Relaxed structures from a DFT study of one CO2 molecule in borophosphosilicate glass with three B and two P to 14 Si (modelled as Si28B6P4O75)

They can include metastable forms, forms that only their symmetry keeps from distorting, and reference structures, such as a clean host or a free molecule. Many lattices were held, and may come from another functional. Learned potentials proposed many of the starting structures, and made any amorphous part.

A cell of the film with one added CO2 (6 B, 1 C, 77 O, 4 P and 28 Si atoms), relaxed in r2SCAN+rVV10:
116
Lattice="11.6022 -0.2262 0.2442 -0.2275 11.764 -0.137 0.246 -0.1383 11.7051" pbc="T T T"
O 1.457 8.848 -0.022
Si 5.882 8.507 0.089
O 8.331 1.578 0.342
O 4.878 9.748 0.313
O 10.69 0.466 0.352
O 9.843 3.661 0.612
O 5.252 7.084 0.559
O 8.24 10.831 0.751
O 2.584 3.305 0.866
Si 10.255 5.189 0.916
O 7.237 8.706 0.948
Si 9.242 0.47 1.073
O 0.201 5.552 1.131
O 4.836 0.546 1.287
P 1.936 9.112 1.426
O 2.633 10.516 1.41
Si 4.268 10.746 1.415
B 7.918 9.745 1.509
O 4.444 4.806 1.684
Si 5.42 6.1 1.838
O 6.956 5.547 1.852
P 3.071 4.118 1.969
O 2.784 8.048 1.961
O 9.325 5.813 2.068
B 0.939 5.89 2.231
O 0.591 9.3 2.212
O 1.159 0.936 2.434
B 8.051 6.166 2.395
C 0.654 1.985 2.493
O 2.154 5.282 2.489
O 0.132 3.029 2.584
O 9.456 0.838 2.651
O 8.291 9.703 2.814
O 4.982 10.378 2.809
O 0.487 6.798 3.146
O 5.091 6.822 3.222
O 3.301 3.286 3.281
O 7.876 7.153 3.31
Si 0.13 8.335 3.481
O 10.168 8.272 3.936
Si 8.591 8.503 3.856
O 7.433 0.917 4.04
P 8.992 0.774 4.144
Si 4.557 10.247 4.358
O 2.959 10.424 4.406
O 5.262 2.232 4.652
O 9.415 2.173 4.74
Si 3.758 2.798 4.763
Si 4.948 7.208 4.766
O 0.871 8.875 4.785
O 9.277 11.422 4.789
O 4.976 8.813 4.944
Si 6.256 1.075 5.172
O 0.262 1.874 5.234
O 5.284 11.419 5.206
O 2.833 1.591 5.299
O 3.545 6.607 5.292
O 7.912 8.718 5.304
O 1.297 5.049 5.438
Si 1.822 9.965 5.463
O 6.212 6.667 5.65
O 3.669 4.046 5.789
Si 10.522 2.416 5.923
O 1.081 11.322 5.935
Si 1.463 1.161 6.048
O 10.683 4.024 5.99
B 11.6 5.016 6.042
Si 2.781 5.392 6.013
Si 7.423 7.541 6.301
O 11.222 6.271 6.48
O 6.907 1.529 6.574
O 8.73 6.562 6.596
O 2.56 9.199 6.672
P 10.084 7.027 7.259
O 10.314 8.46 7.304
O 10.07 1.898 7.371
O 1.387 1.754 7.546
O 2.613 5.77 7.565
O 6.922 8.14 7.7
Si 6.834 1.287 8.169
Si 3.045 9.385 8.182
O 4.484 8.731 8.436
O 5.663 0.229 8.496
O 3.054 10.973 8.49
O 8.219 0.677 8.716
O 10.043 6.326 8.674
Si 9.704 1.299 8.817
Si 5.803 7.891 8.823
O 3.577 1.809 8.931
O 6.514 2.676 8.939
Si 2.009 2.222 8.962
O 5.47 6.313 8.975
O 1.874 3.8 9.115
Si 2.167 5.376 9.068
O 1.955 8.709 9.147
Si 4.23 0.357 9.212
O 10.694 0.154 9.383
O 0.808 6.1 9.495
B 4.715 5.541 9.814
O 9.741 2.518 9.898
O 3.383 5.814 10.028
Si 10.974 6.531 10.004
O 1.225 1.499 10.176
O 6.438 8.363 10.223
Si 0.943 9.144 10.309
O 0.637 10.701 10.338
Si 6.266 3.229 10.448
O 5.25 4.455 10.416
O 11.177 8.085 10.393
Si 11.717 0.124 10.645
O 4.357 0.178 10.81
O 7.693 3.693 11.063
O 10.229 5.832 11.232
Si 9.028 2.824 11.324
O 5.661 2.092 11.419
B 5.021 0.946 11.733

A cell of the film with one added CO2 (6 B, 1 C, 77 O, 4 P and 28 Si atoms), relaxed in r2SCAN+rVV10:
116
Lattice="11.6022 -0.2262 0.2442 -0.2275 11.764 -0.137 0.246 -0.1383 11.7051" pbc="T T T"
O 1.485 8.816 -0.011
Si 5.817 8.571 0.079
O 8.356 1.548 0.31
O 4.803 9.807 0.289
O 10.758 0.511 0.356
O 9.808 3.649 0.64
O 5.181 7.158 0.562
O 8.344 10.819 0.712
O 2.539 3.256 0.923
Si 10.217 5.178 0.935
O 7.176 8.782 0.923
Si 9.302 0.479 1.059
O 0.154 5.488 1.197
O 4.753 0.589 1.315
P 1.91 9.116 1.447
O 2.561 10.546 1.429
Si 4.2 10.784 1.413
B 7.922 9.777 1.476
O 4.374 4.854 1.595
O 6.915 5.605 1.756
Si 5.371 6.125 1.8
P 3.058 4.102 1.983
O 2.774 8.088 2.026
O 9.277 5.836 2.057
O 0.539 9.281 2.192
B 0.908 5.858 2.275
B 7.994 6.194 2.355
O 2.114 5.236 2.542
O 9.454 0.863 2.641
O 8.27 9.733 2.79
O 4.931 10.386 2.79
O 0.473 6.795 3.17
O 5.069 6.758 3.235
O 3.424 3.325 3.293
O 7.807 7.193 3.261
Si 0.084 8.331 3.477
Si 8.547 8.522 3.821
O 10.117 8.245 3.909
P 9.019 0.754 4.137
O 7.451 0.866 4.071
O 7.582 4.419 4.335
Si 4.508 10.228 4.335
O 2.912 10.407 4.395
O 5.315 2.228 4.734
O 9.423 2.153 4.754
Si 3.804 2.795 4.778
Si 4.94 7.192 4.765
O 0.8 8.908 4.778
O 9.341 11.401 4.755
O 4.941 8.797 4.91
Si 6.268 1.009 5.2
O 0.293 1.917 5.193
O 5.241 11.385 5.193
O 2.861 1.578 5.257
O 3.551 6.585 5.314
O 7.884 8.768 5.273
C 7.57 4.271 5.494
O 1.293 5.033 5.455
Si 1.771 9.977 5.459
O 6.22 6.708 5.668
O 3.671 4.026 5.823
Si 10.543 2.409 5.924
O 1.066 11.355 5.927
Si 1.482 1.191 6.014
O 10.668 4.027 5.984
B 11.596 5.015 6.049
Si 2.78 5.373 6.03
Si 7.424 7.612 6.303
O 11.224 6.276 6.475
O 6.93 1.375 6.616
O 7.558 4.107 6.649
O 8.753 6.658 6.588
O 2.495 9.204 6.669
P 10.117 7.063 7.269
O 10.393 8.487 7.336
O 10.11 1.874 7.37
O 1.42 1.81 7.505
O 2.601 5.767 7.574
O 6.931 8.204 7.705
Si 6.863 1.193 8.216
Si 3.02 9.369 8.168
O 4.457 8.696 8.365
O 3.058 10.95 8.503
O 5.708 0.125 8.581
O 10.059 6.339 8.672
O 8.274 0.638 8.751
Si 9.746 1.293 8.827
O 3.634 1.779 8.849
Si 5.793 7.915 8.805
Si 2.072 2.215 8.928
O 6.509 2.582 8.965
O 5.513 6.327 8.959
O 1.955 3.787 9.148
Si 2.192 5.371 9.085
Si 4.245 0.327 9.222
O 1.954 8.689 9.156
O 10.753 0.164 9.392
O 0.816 6.064 9.516
B 4.746 5.552 9.784
O 9.768 2.527 9.894
O 3.419 5.848 10.014
Si 10.986 6.511 10.014
O 1.315 1.46 10.138
O 6.374 8.421 10.213
Si 0.955 9.124 10.328
Si 6.26 3.206 10.442
O 5.263 4.445 10.356
O 11.192 8.06 10.422
O 0.65 10.68 10.374
Si 11.777 0.127 10.653
O 4.297 0.224 10.83
O 7.69 3.667 11.049
O 10.236 5.805 11.234
Si 9.029 2.81 11.315
O 5.625 2.122 11.456
B 4.958 0.99 11.758

A cell of the film with one added CO2 (6 B, 1 C, 77 O, 4 P and 28 Si atoms), relaxed in r2SCAN+rVV10:
116
Lattice="11.6022 -0.2262 0.2442 -0.2275 11.764 -0.137 0.246 -0.1383 11.7051" pbc="T T T"
O 1.074 9.844 -0.032
Si 5.781 8.472 0.143
O 4.78 9.678 0.49
O 5.195 7.026 0.603
O 2.53 3.433 0.794
O 9.717 3.657 0.781
O 8.1 10.816 0.772
Si 9.248 0.376 0.929
Si 10.238 5.173 0.972
O 7.166 8.663 0.964
O 2.301 7.947 1.181
O 4.764 0.487 1.333
O 0.148 5.471 1.287
P 1.68 9.271 1.271
B 7.847 9.71 1.523
Si 4.227 10.707 1.583
O 2.615 10.437 1.748
O 4.433 4.761 1.844
O 6.921 5.539 1.917
Si 5.382 6.077 1.907
P 3.017 4.103 1.985
O 9.285 5.961 1.996
O 0.451 9.327 2.231
B 0.941 5.908 2.308
B 8.012 6.204 2.409
O 9.467 0.854 2.487
O 2.145 5.277 2.577
O 8.272 9.656 2.817
O 4.979 10.409 2.97
O 3.177 3.14 3.214
O 0.536 6.852 3.212
O 5.037 6.893 3.251
O 7.83 7.143 3.371
Si 0.094 8.373 3.522
Si 8.564 8.49 3.9
P 9.088 0.787 4.009
O 7.519 0.915 4.035
O 10.134 8.227 4.024
O 5.249 2.113 4.475
Si 4.637 10.261 4.541
O 9.51 2.201 4.571
O 9.434 11.443 4.622
Si 3.766 2.718 4.67
O 3.055 10.44 4.721
Si 4.998 7.204 4.83
O 0.87 8.984 4.766
Si 6.321 1.103 5.141
O 5.052 8.802 5.067
O 0.297 1.928 5.243
O 2.859 1.567 5.339
O 5.448 11.42 5.322
O 3.61 6.617 5.402
O 7.904 8.692 5.362
O 1.407 5.059 5.466
O 3.797 4.02 5.629
O 10.758 4.161 5.601
Si 1.785 9.981 5.612
B 0.095 5.303 5.694
O 6.268 6.607 5.666
Si 10.572 2.561 5.761
Si 2.906 5.316 6.03
O 1.062 11.367 6.042
Si 1.47 1.206 6.09
Si 7.471 7.474 6.34
O 6.847 1.754 6.527
O 11.323 6.271 6.522
O 8.819 6.53 6.577
O 2.296 9.08 6.848
O 10.056 2.319 7.268
P 10.152 6.994 7.276
O 10.373 8.431 7.342
O 8.354 10.523 7.458
O 1.413 1.866 7.564
O 2.808 5.494 7.616
O 6.992 7.955 7.801
Si 6.768 1.548 8.131
O 4.464 8.404 8.24
Si 3.082 9.216 8.236
O 3.312 10.797 8.443
O 5.798 0.308 8.482
C 8.644 10.135 8.518
O 8.21 1.216 8.735
Si 9.723 1.741 8.73
O 10.08 6.293 8.684
O 6.245 2.858 8.934
Si 5.794 7.73 8.858
O 3.59 1.643 8.95
Si 2.055 2.139 9.027
Si 2.263 5.261 9.118
Si 4.36 0.251 9.202
O 10.625 0.488 9.165
O 5.583 6.154 9.158
O 2.006 3.697 9.349
O 0.866 6.004 9.334
O 2.143 8.658 9.42
O 0.336 10.617 9.53
O 8.899 9.77 9.602
O 9.881 2.858 9.907
B 4.725 5.491 9.999
Si 11.068 6.421 9.989
O 3.403 5.849 10.09
O 1.236 1.337 10.167
Si 0.86 9.259 10.177
O 6.226 8.403 10.255
Si 11.608 0.062 10.374
Si 6.186 3.215 10.527
O 11.293 7.94 10.469
O 5.155 4.421 10.705
O 4.49 0.027 10.796
O 7.656 3.644 11.057
O 10.355 5.673 11.203
Si 9.049 2.877 11.316
O 5.682 1.99 11.451
O 10.893 0.001 11.84
B 5.054 0.831 11.753
O 8.695 1.378 11.824

A cell of the film with one added CO2 (6 B, 1 C, 77 O, 4 P and 28 Si atoms), relaxed in r2SCAN+rVV10:
116
Lattice="11.6022 -0.2262 0.2442 -0.2275 11.764 -0.137 0.246 -0.1383 11.7051" pbc="T T T"
O 1.063 9.872 -0.009
O 8.459 1.467 0.161
Si 5.624 8.507 0.179
O 4.561 9.646 0.55
O 5.139 7.023 0.625
O 2.465 3.514 0.75
O 9.701 3.639 0.801
O 8.258 10.744 0.764
Si 9.328 0.358 0.944
Si 10.234 5.156 0.972
O 6.991 8.778 1.009
O 2.213 7.934 1.218
O 4.566 0.475 1.282
P 1.584 9.254 1.31
O 0.115 5.446 1.359
B 7.815 9.721 1.551
Si 4.071 10.718 1.626
O 4.405 4.756 1.845
O 6.896 5.55 1.916
O 9.249 6.003 1.924
Si 5.353 6.071 1.927
O 2.477 10.41 1.888
P 2.978 4.113 1.966
O 0.299 9.267 2.193
B 0.913 5.898 2.365
B 7.991 6.217 2.396
O 9.529 0.826 2.51
O 2.127 5.274 2.623
O 8.222 9.646 2.851
O 4.9 10.493 2.98
O 3.139 3.084 3.141
O 0.504 6.84 3.274
O 5.025 6.862 3.29
O 7.818 7.131 3.387
Si 0.038 8.363 3.545
Si 8.524 8.485 3.937
P 9.113 0.801 4.027
O 7.546 0.958 4.005
O 10.088 8.214 4.098
O 5.25 2.108 4.397
O 9.546 2.214 4.582
Si 3.766 2.712 4.597
Si 4.636 10.296 4.561
O 0.862 9.055 4.713
O 9.412 11.454 4.671
O 3.072 10.467 4.835
Si 4.995 7.222 4.86
O 5.068 8.826 5.032
Si 6.332 1.135 5.099
O 0.338 1.987 5.245
O 2.884 1.57 5.314
O 5.496 11.441 5.307
O 7.879 8.717 5.403
O 3.808 4.052 5.496
O 10.774 4.221 5.543
O 1.41 5.116 5.519
O 3.605 6.658 5.453
Si 1.749 10.006 5.636
B 0.091 5.374 5.67
O 6.252 6.648 5.732
Si 10.612 2.624 5.756
Si 2.934 5.312 6.021
O 1.039 11.404 6.048
Si 1.498 1.237 6.086
O 11.289 6.359 6.447
Si 7.455 7.517 6.408
O 6.826 1.807 6.484
O 8.783 6.55 6.64
O 2.17 9.058 6.878
O 10.147 2.432 7.287
P 10.14 7.007 7.301
O 10.306 8.446 7.449
O 1.494 1.902 7.558
O 2.927 5.346 7.619
O 6.981 8.039 7.86
Si 6.859 1.495 8.077
O 4.424 8.329 8.138
Si 3.082 9.21 8.189
O 3.389 10.789 8.288
O 5.891 0.256 8.432
O 8.333 1.068 8.513
Si 9.771 1.747 8.698
O 10.165 6.215 8.657
O 3.705 1.627 8.877
Si 5.748 7.759 8.869
Si 2.165 2.103 9.019
O 6.411 2.775 8.965
Si 4.439 0.209 9.113
Si 2.341 5.194 9.116
O 10.776 0.592 9.153
O 5.651 6.178 9.202
O 0.938 5.939 9.252
O 2.095 3.641 9.427
O 2.243 8.736 9.476
O 8.64 10.258 9.462
O 0.272 10.562 9.543
C 8.711 9.161 9.848
O 9.752 2.84 9.907
B 4.768 5.482 9.986
Si 11.152 6.352 9.961
O 1.415 1.218 10.149
O 3.45 5.863 10.072
Si 0.907 9.252 10.194
O 8.761 8.071 10.272
O 6.02 8.495 10.282
Si 11.69 0.066 10.364
Si 6.19 3.151 10.535
O 11.429 7.853 10.467
O 5.15 4.357 10.627
O 4.513 -0.059 10.706
O 7.601 3.596 11.189
O 10.456 5.595 11.176
O 5.61 1.933 11.423
Si 9.012 2.841 11.36
B 4.971 0.773 11.695
O 10.969 0.063 11.833

A cell of the film with one added CO2 (6 B, 1 C, 77 O, 4 P and 28 Si atoms), relaxed in r2SCAN+rVV10:
116
Lattice="11.6022 -0.2262 0.2442 -0.2275 11.764 -0.137 0.246 -0.1383 11.7051" pbc="T T T"
O 1.305 8.871 0.122
Si 5.655 8.542 0.188
O 10.625 0.176 0.297
O 8.452 1.616 0.358
O 4.581 9.718 0.387
O 9.9 3.732 0.626
O 5.118 7.077 0.643
O 9.709 8.789 0.56
O 2.461 3.433 0.841
Si 10.283 5.27 0.922
O 7.981 10.959 0.951
Si 9.241 0.438 1.108
O 6.951 8.843 1.106
O 4.736 0.558 1.297
O 0.185 5.603 1.265
O 2.454 10.617 1.527
Si 4.101 10.788 1.485
P 1.809 9.179 1.551
B 7.678 9.846 1.687
O 4.376 4.789 1.805
O 6.897 5.577 1.856
Si 5.347 6.09 1.915
P 2.982 4.104 2.018
O 9.262 5.918 1.974
O 2.697 8.15 2.094
O 0.475 9.35 2.334
B 0.914 5.924 2.375
B 7.995 6.214 2.378
O 9.591 0.834 2.655
O 2.093 5.25 2.656
O 4.847 10.433 2.863
O 8.115 9.741 2.966
O 3.209 3.137 3.235
O 0.47 6.838 3.288
O 5.069 6.796 3.319
O 7.823 7.158 3.34
Si 0.05 8.373 3.597
Si 8.508 8.506 3.932
O 7.544 0.92 4.031
O 10.082 8.276 4.001
P 9.107 0.781 4.144
Si 4.563 10.264 4.44
O 5.303 2.167 4.516
O 2.977 10.413 4.636
O 9.527 2.189 4.715
Si 3.805 2.741 4.698
O 9.385 11.441 4.81
Si 4.969 7.221 4.859
O 0.78 8.966 4.879
O 5.025 8.828 4.978
Si 6.333 1.084 5.127
O 0.376 1.909 5.249
O 5.384 11.422 5.217
O 2.931 1.578 5.4
O 3.565 6.657 5.424
O 7.885 8.687 5.408
O 1.4 5.019 5.549
O 3.824 4.061 5.625
Si 1.778 9.961 5.624
B 0.09 5.252 5.81
O 6.211 6.668 5.766
Si 10.622 2.443 5.906
O 10.76 4.054 5.937
Si 1.532 1.194 6.128
Si 2.911 5.332 6.05
O 1.109 11.36 6.093
O 11.303 6.292 6.446
Si 7.474 7.48 6.398
O 6.946 1.628 6.521
O 8.789 6.475 6.551
O 2.38 9.077 6.834
P 10.122 6.973 7.231
O 10.283 8.413 7.313
O 10.161 1.961 7.362
O 1.428 1.834 7.611
O 2.881 5.493 7.643
O 7.119 7.987 7.881
Si 6.897 1.361 8.116
O 4.624 8.556 8.183
Si 3.188 9.266 8.2
O 5.78 0.242 8.408
O 3.261 10.859 8.426
O 10.113 6.219 8.622
O 8.287 0.782 8.679
Si 9.79 1.346 8.798
O 6.518 2.711 8.931
Si 5.876 7.809 8.884
O 3.621 1.682 8.961
Si 2.072 2.135 9.066
Si 2.33 5.239 9.135
O 5.602 6.234 9.132
Si 4.373 0.275 9.171
O 10.737 0.15 9.326
O 0.914 5.943 9.338
O 2.046 3.69 9.372
O 2.363 8.643 9.427
O 9.87 2.535 9.915
B 4.794 5.499 9.95
Si 11.128 6.424 9.886
O 3.466 5.82 10.119
O 11.442 7.98 10.112
O 1.246 1.387 10.238
O 8.99 9.279 10.229
O 0.691 10.609 10.185
O 6.245 8.425 10.324
Si 1.106 9.081 10.311
Si 6.331 3.196 10.475
Si 11.722 0.009 10.608
O 5.27 4.385 10.552
O 4.552 0.078 10.759
O 7.774 3.679 11.037
O 10.399 5.872 11.196
C 9.479 8.954 11.233
Si 9.129 2.85 11.326
O 5.782 2.019 11.436
B 5.102 0.887 11.718

A cell of the film with one added CO2 (6 B, 1 C, 77 O, 4 P and 28 Si atoms), relaxed in r2SCAN+rVV10:
116
Lattice="11.6022 -0.2262 0.2442 -0.2275 11.764 -0.137 0.246 -0.1383 11.7051" pbc="T T T"
Si 5.869 8.494 0.107
O 1.324 8.992 0.052
O 8.181 1.598 0.228
O 4.861 9.738 0.293
O 9.956 3.467 0.458
O 5.231 7.073 0.563
O 2.5 3.479 0.759
Si 10.245 4.98 0.94
O 10.345 9.866 0.875
O 7.89 10.956 0.92
Si 9.075 0.496 0.991
O 7.185 8.708 1.023
C 10.287 8.737 1.138
O 4.902 0.552 1.316
O 0.138 5.384 1.285
O 10.22 7.617 1.442
O 2.673 10.555 1.441
Si 4.316 10.752 1.414
P 1.963 9.154 1.456
B 7.767 9.79 1.619
O 4.369 4.857 1.783
O 2.817 8.036 1.849
O 6.869 5.53 1.925
Si 5.365 6.134 1.881
P 2.994 4.133 1.955
O 9.196 5.333 2.1
B 0.878 5.839 2.334
B 8.051 5.984 2.435
O 0.726 9.347 2.397
O 9.464 0.941 2.517
O 2.095 5.252 2.615
O 5.02 10.332 2.802
O 8.284 9.649 2.866
O 3.209 3.152 3.16
O 0.447 6.816 3.188
O 5.099 6.939 3.238
O 8.085 7.035 3.303
Si 0.191 8.348 3.613
Si 8.648 8.438 3.882
P 9.043 0.887 4.02
O 7.481 1.045 3.968
O 10.239 8.391 4.076
Si 4.621 10.273 4.366
O 3.018 10.428 4.437
O 5.258 2.268 4.508
O 9.511 2.285 4.582
Si 3.743 2.791 4.652
O 9.556 -0.225 4.808
Si 4.954 7.257 4.799
O 0.975 8.816 4.921
O 5.032 8.86 5.011
Si 6.285 1.168 5.08
O 5.37 11.483 5.129
O 0.328 1.941 5.185
O 2.887 1.586 5.295
O 3.538 6.678 5.317
O 7.921 8.644 5.304
O 1.287 5.12 5.433
Si 1.893 9.989 5.518
O 3.669 4.091 5.611
O 6.199 6.648 5.665
Si 10.556 2.448 5.835
O 1.098 11.345 5.9
Si 1.493 1.188 6.016
O 10.698 4.052 5.998
Si 2.792 5.41 5.971
B 11.599 5.055 6.07
Si 7.418 7.503 6.327
O 6.865 1.692 6.495
O 11.207 6.29 6.547
O 8.705 6.507 6.652
O 2.643 9.31 6.765
O 10.011 1.86 7.218
P 10.041 6.987 7.341
O 10.231 8.424 7.429
O 1.424 1.759 7.521
O 2.673 5.668 7.551
O 6.922 8.144 7.708
Si 6.761 1.318 8.067
O 5.547 0.273 8.25
Si 3.076 9.404 8.296
O 4.522 8.768 8.536
O 8.136 0.634 8.553
Si 9.63 1.24 8.647
O 10.007 6.241 8.732
O 3.038 10.959 8.719
Si 5.834 7.896 8.86
Si 1.96 2.188 8.986
O 6.453 2.612 8.994
O 5.471 6.326 8.978
O 3.525 1.791 9.072
O 1.845 3.766 9.148
Si 2.185 5.325 9.054
O 10.629 0.087 9.168
Si 4.276 0.375 9.234
O 1.982 8.652 9.208
O 0.823 6.066 9.439
O 9.671 2.438 9.747
B 4.722 5.549 9.819
O 3.385 5.797 10.017
Si 10.982 6.421 10.036
O 1.079 1.461 10.121
O 0.518 10.662 10.163
O 6.504 8.333 10.258
Si 0.903 9.129 10.291
O 5.276 4.485 10.432
O 11.183 7.982 10.418
Si 11.569 0.072 10.493
Si 6.293 3.264 10.479
O 4.729 0.203 10.764
O 7.761 3.757 10.975
Si 9.032 2.777 11.196
O 10.286 5.682 11.268
O 5.711 2.222 11.574
O 10.685 0.285 11.831
B 5.197 0.994 11.776

A cell of the film with one added CO2 (6 B, 1 C, 77 O, 4 P and 28 Si atoms), relaxed in r2SCAN+rVV10:
116
Lattice="11.586 -0.1033 0.2494 -0.1051 11.793 0.2544 0.2481 0.2535 11.7058" pbc="T T T"
O 8.386 1.159 0.446
Si 7.282 2.358 0.426
O -0.021 9.666 0.438
Si 1.844 6.976 0.726
O 2.149 8.597 0.799
O 0.265 6.722 0.895
O 1.895 11.073 0.883
O 5.897 1.729 1.021
O 9.564 7.985 1.05
Si 5.423 10.307 1.206
O 7.762 3.594 1.327
B 5.942 7.654 1.348
O 7.019 10.627 1.253
O 5.181 8.768 1.616
O 0.093 0.938 1.665
O 9.566 5.43 1.792
Si 10.383 6.792 1.788
Si 1.452 0.113 1.926
O 2.704 6.255 1.894
O 2.603 1.17 2.274
Si 8.935 4.054 2.339
O 4.773 11.312 2.302
Si 5.54 0.97 2.406
O 10.014 2.851 2.384
O 6.157 6.79 2.382
O 9.371 0.251 2.944
Si 10.522 1.408 2.885
O 6.857 0.849 3.299
O 4.553 1.85 3.339
O 10.649 7.316 3.333
B 3.198 1.739 3.352
O 1.088 10.855 3.374
Si 2.723 6.246 3.517
O 8.276 4.309 3.786
O 1.403 7.139 3.947
Si 5.697 7.064 3.929
Si 8.139 0.208 3.994
O 4.084 6.905 4.065
O 2.555 4.795 4.163
O 11.007 1.59 4.444
O 2.499 2.23 4.406
P 11.482 6.573 4.434
O 6.06 8.547 4.414
O 11.278 5.131 4.465
B 1.483 10.562 4.641
O 6.516 6.027 4.837
O 7.739 10.502 4.755
Si 7.544 4.819 5.121
O 2.734 10.911 5.064
Si 2.813 3.602 5.212
O 8.543 1.153 5.251
Si 6.513 9.698 5.432
O 0.574 9.931 5.439
Si 10.011 1.625 5.725
O 4.345 3.741 5.702
O 11.108 7.356 5.716
O 5.29 10.741 5.663
O 6.717 3.592 5.755
B 5.5 3.152 6.157
O 8.663 5.284 6.217
Si 0.297 8.616 6.315
Si 3.797 10.761 6.285
O 9.98 3.037 6.465
O 1.805 3.587 6.481
O 10.521 0.516 6.817
O 1.685 8.012 6.84
O 6.986 9.036 6.829
O 3.708 0.204 7.036
O 5.478 2.109 7.03
O 3.608 9.386 7.093
Si 9.426 4.312 7.273
B 2.778 8.425 7.555
O 10.863 8.829 7.741
O 0.901 1.379 7.788
Si 4.365 1.374 7.937
Si 1.713 2.794 7.889
O 10.742 5.019 7.964
P 11.022 0.769 8.286
O 3.185 2.389 8.391
O 8.367 3.917 8.413
Si 7.249 9.348 8.389
O 8.701 10.051 8.577
O 3.088 7.797 8.712
O 0.883 3.719 8.925
O 5.806 4.438 8.924
O 1.037 6.147 8.886
Si 10.242 9.72 8.905
O 6.059 10.312 8.909
O 3.545 5.237 9.014
O 10.197 1.624 9.126
O 11.103 11.102 9.054
O 5.085 0.823 9.265
P 11.562 4.895 9.303
B 4.879 5.357 9.33
O 7.268 7.994 9.256
Si 2.547 6.465 9.427
Si 7.319 4.262 9.567
O 5.244 6.473 10.048
Si 5.864 11.403 10.088
O 7.689 5.658 10.32
O 10.415 8.9 10.286
O 2.023 10.147 10.329
Si 6.757 6.974 10.389
O 10.783 4.939 10.527
O 7.36 11.837 10.537
O 7.232 3.071 10.629
O 2.534 6.634 11.02
O 2.333 2.395 11.243
O 5.123 10.807 11.407
C 3.21 3.136 11.454
O 4.076 3.891 11.676
O 6.733 7.704 11.821
Si 10.348 9.433 11.806
P 1.734 10.074 11.752
O 9.53 10.808 11.793
Si 8.209 11.703 11.912

A cell of the film with one added CO2 (6 B, 1 C, 77 O, 4 P and 28 Si atoms), relaxed in r2SCAN+rVV10:
116
Lattice="11.586 -0.1033 0.2494 -0.1051 11.793 0.2544 0.2481 0.2535 11.7058" pbc="T T T"
C 1.465 2.903 0.118
O 8.395 1.157 0.446
Si 7.3 2.364 0.422
O -0.018 9.654 0.444
Si 1.856 6.97 0.728
O 1.252 3.816 0.815
O 2.161 8.593 0.79
O 0.276 6.738 0.895
O 1.896 11.057 0.888
O 5.904 1.759 1.014
O 9.564 7.977 1.059
Si 5.424 10.314 1.197
O 7.786 3.598 1.322
O 7.019 10.634 1.253
B 5.943 7.662 1.35
O 5.184 8.777 1.616
O 0.09 0.917 1.681
O 9.591 5.42 1.794
Si 10.396 6.789 1.791
Si 1.452 0.085 1.934
O 2.732 6.277 1.899
O 2.589 1.161 2.264
Si 8.953 4.05 2.344
O 4.769 11.329 2.28
Si 5.535 0.986 2.389
O 10.024 2.839 2.397
O 6.147 6.792 2.38
O 9.362 0.251 2.949
Si 10.522 1.396 2.903
O 6.845 0.852 3.293
B 3.187 1.746 3.332
O 4.542 1.868 3.312
O 10.651 7.31 3.339
O 1.091 10.832 3.385
Si 2.73 6.253 3.52
O 8.281 4.309 3.784
O 1.405 7.14 3.947
Si 5.697 7.069 3.93
Si 8.127 0.217 3.996
O 4.086 6.912 4.081
O 2.559 4.8 4.158
O 2.492 2.234 4.388
P 11.486 6.574 4.442
O 6.069 8.553 4.407
O 11.007 1.569 4.461
O 11.28 5.133 4.489
B 1.495 10.557 4.654
O 6.522 6.032 4.832
O 7.742 10.511 4.762
Si 7.548 4.823 5.117
O 2.749 10.91 5.061
O 8.532 1.171 5.247
Si 2.815 3.601 5.199
Si 6.52 9.698 5.432
O 0.592 9.938 5.468
Si 10.002 1.625 5.736
O 4.349 3.736 5.684
O 11.113 7.368 5.719
O 5.299 10.74 5.668
O 6.721 3.6 5.756
B 5.502 3.153 6.149
O 8.669 5.293 6.209
Si 0.313 8.613 6.327
Si 3.806 10.758 6.288
O 9.991 3.043 6.464
O 1.809 3.584 6.469
O 10.486 0.519 6.84
O 1.7 7.996 6.839
O 6.994 9.025 6.824
O 3.715 0.198 7.039
O 5.479 2.111 7.022
O 3.616 9.379 7.09
Si 9.441 4.327 7.261
B 2.796 8.411 7.55
O 0.893 1.379 7.772
O 10.887 8.818 7.762
Si 4.371 1.374 7.935
Si 1.718 2.787 7.875
O 10.756 5.043 7.948
P 11.019 0.77 8.298
O 3.186 2.382 8.379
O 8.393 3.931 8.411
Si 7.256 9.342 8.383
O 8.711 10.036 8.571
O 3.117 7.779 8.702
O 0.886 3.724 8.902
O 5.832 4.446 8.921
O 1.055 6.149 8.889
Si 10.251 9.714 8.913
O 6.072 10.314 8.898
O 3.564 5.222 9.035
O 11.104 11.102 9.061
O 10.212 1.626 9.156
O 5.105 0.825 9.254
P 11.573 4.902 9.286
B 4.898 5.352 9.336
O 7.262 7.989 9.253
Si 2.566 6.457 9.431
Si 7.346 4.272 9.565
O 5.257 6.456 10.078
Si 5.877 11.404 10.079
O 7.71 5.666 10.326
O 10.412 8.896 10.296
O 2.014 10.142 10.325
Si 6.769 6.976 10.399
O 10.794 4.927 10.511
O 7.374 11.833 10.534
O 7.256 3.08 10.625
O 2.554 6.635 11.022
O 1.951 2.241 11.138
O 5.135 10.8 11.392
P 1.736 10.063 11.749
O 6.744 7.715 11.826
Si 10.349 9.427 11.816
O 9.537 10.805 11.806
Si 8.216 11.701 11.913
